Relaxed structures from a DFT study of pyridine adsorbed on bare θ-TaN(0001), ending in Ta

They can include metastable forms and reference structures, such as a clean host or a free molecule. Learned potentials proposed many of the starting structures, and made any amorphous part.

A slab (C5H5N37Ta48), relaxed in rev-vdW-DF2 with the first 36 atoms held:
95
Lattice="10.1844 0 0 -5.0922 8.8199 0 0 0 30.102" pbc="T T F"
Ta 0 0 5.017
Ta 5.092 0 5.017
Ta 2.546 1.47 5.017
Ta 7.638 1.47 5.017
Ta 0 2.94 5.017
Ta 5.092 2.94 5.017
Ta -2.546 4.41 5.017
Ta 2.546 4.41 5.017
Ta 0 5.88 5.017
Ta 5.092 5.88 5.017
Ta -2.546 7.35 5.017
Ta 2.546 7.35 5.017
N 3.394 0 6.462
N 8.487 0 6.462
N 0.849 1.47 6.462
N 5.941 1.47 6.462
N -1.698 2.94 6.462
N 3.395 2.94 6.462
N 0.849 4.41 6.462
N 5.941 4.41 6.462
N -1.698 5.88 6.462
N 3.394 5.88 6.462
N -4.243 7.35 6.462
N 0.849 7.35 6.462
Ta 0 0 7.907
Ta 5.092 0 7.907
Ta 2.546 1.47 7.907
Ta 7.638 1.47 7.907
Ta 0 2.94 7.907
Ta 5.092 2.94 7.907
Ta -2.546 4.41 7.907
Ta 2.546 4.41 7.907
Ta 0 5.88 7.907
Ta 5.092 5.88 7.907
Ta -2.546 7.35 7.907
Ta 2.546 7.35 7.907
N 8.485 0.004 9.36
N 0.846 1.468 9.36
N 5.937 1.472 9.359
N -1.697 2.944 9.359
N 3.393 2.936 9.361
N 0.852 4.407 9.36
N 5.944 4.404 9.356
N -1.694 5.88 9.361
N 3.387 5.879 9.354
N -4.24 7.356 9.354
N 0.851 7.352 9.359
N -1.697 8.816 9.36
Ta 5.091 0 10.809
Ta 10.178 0.006 10.806
Ta 2.542 1.46 10.807
Ta 7.633 1.48 10.804
Ta 0 2.94 10.809
Ta 5.087 2.935 10.811
Ta -2.54 4.413 10.81
Ta 2.545 4.401 10.81
Ta 0.009 5.879 10.807
Ta 5.09 5.881 10.764
Ta -2.539 7.346 10.809
Ta 2.544 7.358 10.806
N 8.472 0.023 12.245
N 0.836 1.465 12.24
N 5.928 1.473 12.241
N 3.392 2.919 12.246
N -1.696 2.952 12.241
N 0.861 4.398 12.243
N 5.933 4.422 12.213
N -1.678 5.87 12.247
N 3.383 5.877 12.202
N -4.238 7.356 12.204
N 0.858 7.357 12.24
N -1.695 8.802 12.243
Ta 5.062 5.93 13.533
Ta 2.523 1.417 13.672
Ta 7.615 1.51 13.666
Ta 0.003 2.934 13.693
Ta 5.074 2.967 13.733
Ta -2.561 4.437 13.732
Ta 2.574 4.384 13.733
Ta 0.056 5.874 13.672
Ta -2.54 7.314 13.731
Ta 2.567 7.362 13.72
Ta 0.001 8.814 13.693
Ta 5.07 8.807 13.719
N 5.799 4.658 15.064
C 3.596 5.813 15.405
C 5.898 7.143 15.405
C 4.383 4.479 15.498
C 6.66 5.796 15.497
C 4.349 7.167 15.495
H 2.754 5.798 16.108
H -3.851 7.867 16.105
H 4.006 7.759 16.347
H 4.286 3.985 16.477
H -3.042 5.633 16.474

A slab (C5H5N37Ta48), relaxed in vdW-DF2 with the first 36 atoms held:
95
Lattice="10.427 0 0 -5.2135 9.03 0 0 0 30.819" pbc="T T F"
Ta 0 0 5.137
Ta 5.214 0 5.137
Ta 2.606 1.505 5.137
Ta 7.82 1.505 5.137
Ta 0 3.01 5.137
Ta 5.214 3.01 5.137
Ta -2.606 4.515 5.137
Ta 2.606 4.515 5.137
Ta 0 6.02 5.137
Ta 5.213 6.02 5.137
Ta -2.606 7.525 5.137
Ta 2.606 7.525 5.137
N 3.475 0 6.616
N 8.689 0 6.616
N 0.869 1.505 6.616
N 6.083 1.505 6.616
N -1.738 3.01 6.616
N 3.475 3.01 6.616
N 0.869 4.515 6.616
N 6.083 4.515 6.616
N -1.738 6.02 6.616
N 3.475 6.02 6.616
N -4.345 7.525 6.616
N 0.869 7.525 6.616
Ta 0 0 8.095
Ta 5.214 0 8.095
Ta 2.606 1.505 8.095
Ta 7.82 1.505 8.095
Ta 0 3.01 8.095
Ta 5.214 3.01 8.095
Ta -2.606 4.515 8.095
Ta 2.606 4.515 8.095
Ta 0 6.02 8.095
Ta 5.213 6.02 8.095
Ta -2.606 7.525 8.095
Ta 2.606 7.525 8.095
N 8.687 0.003 9.579
N 0.867 1.503 9.582
N 6.077 1.506 9.58
N -1.736 3.015 9.58
N 3.473 3.007 9.585
N 0.874 4.513 9.584
N 6.084 4.511 9.579
N -1.735 6.021 9.585
N 3.471 6.017 9.578
N -4.341 7.527 9.578
N 0.871 7.526 9.582
N -1.74 9.024 9.584
Ta 5.213 6.02 11.034
Ta 5.209 0 11.065
Ta 10.42 0.002 11.059
Ta 2.603 1.496 11.066
Ta 7.813 1.517 11.055
Ta 0.002 3.012 11.065
Ta 5.209 3.006 11.067
Ta -2.602 4.517 11.066
Ta 2.611 4.507 11.075
Ta 0.008 6.019 11.066
Ta -2.603 7.517 11.074
Ta 2.608 7.532 11.059
N 8.668 0.033 12.518
N 0.852 1.493 12.518
N 6.066 1.505 12.52
N -1.733 3.023 12.521
N 3.475 2.992 12.533
N 0.888 4.506 12.537
N 6.078 4.521 12.498
N -1.722 6.01 12.534
N 3.471 6.025 12.494
N 0.886 7.531 12.519
N 6.078 7.529 12.494
N -1.742 9.007 12.536
Ta 5.16 6.114 13.916
Ta -0.015 0.052 14.03
Ta 2.579 1.435 14.008
Ta 7.807 1.526 13.985
Ta 0.003 3.01 14.023
Ta 0.072 6.008 14.007
Ta 2.57 7.563 14.029
Ta -0.004 9.027 14.022
Ta 5.209 3.022 14.056
Ta 2.628 4.478 14.086
Ta 7.809 4.522 14.054
Ta -2.587 7.488 14.085
N 5.972 4.707 15.405
C 4.598 4.442 15.962
C 3.869 5.755 16.031
C 6.891 5.76 15.964
C 6.124 7.05 16.032
C 4.644 7.015 16.109
H 2.939 5.758 16.591
H -3.837 7.856 16.591
H 4.159 7.86 16.584
H 4.572 3.828 16.866
H -2.99 5.471 16.866
